Relaxed crystal structures

MnCuP (Pnma), relaxed in PBE:
{"group": "Pnma", "cell": {"a": 6.054, "b": 3.578, "c": 7.036}, "sites": [["Mn", "4c", 0.0458, 0.25, 0.1685], ["Cu", "4c", 0.1292, 0.25, 0.5612], ["P", "4c", 0.2364, 0.25, 0.8731]]}

MnNiPt (Pnma), relaxed in PBE:
{"group": "Pnma", "cell": {"a": 5.35, "b": 3.743, "c": 7.943}, "sites": [["Mn", "4c", 0.1283, 0.25, 0.9131], ["Ni", "4c", 0.116, 0.25, 0.2467], ["Pt", "4c", 0.1351, 0.25, 0.5877]]}
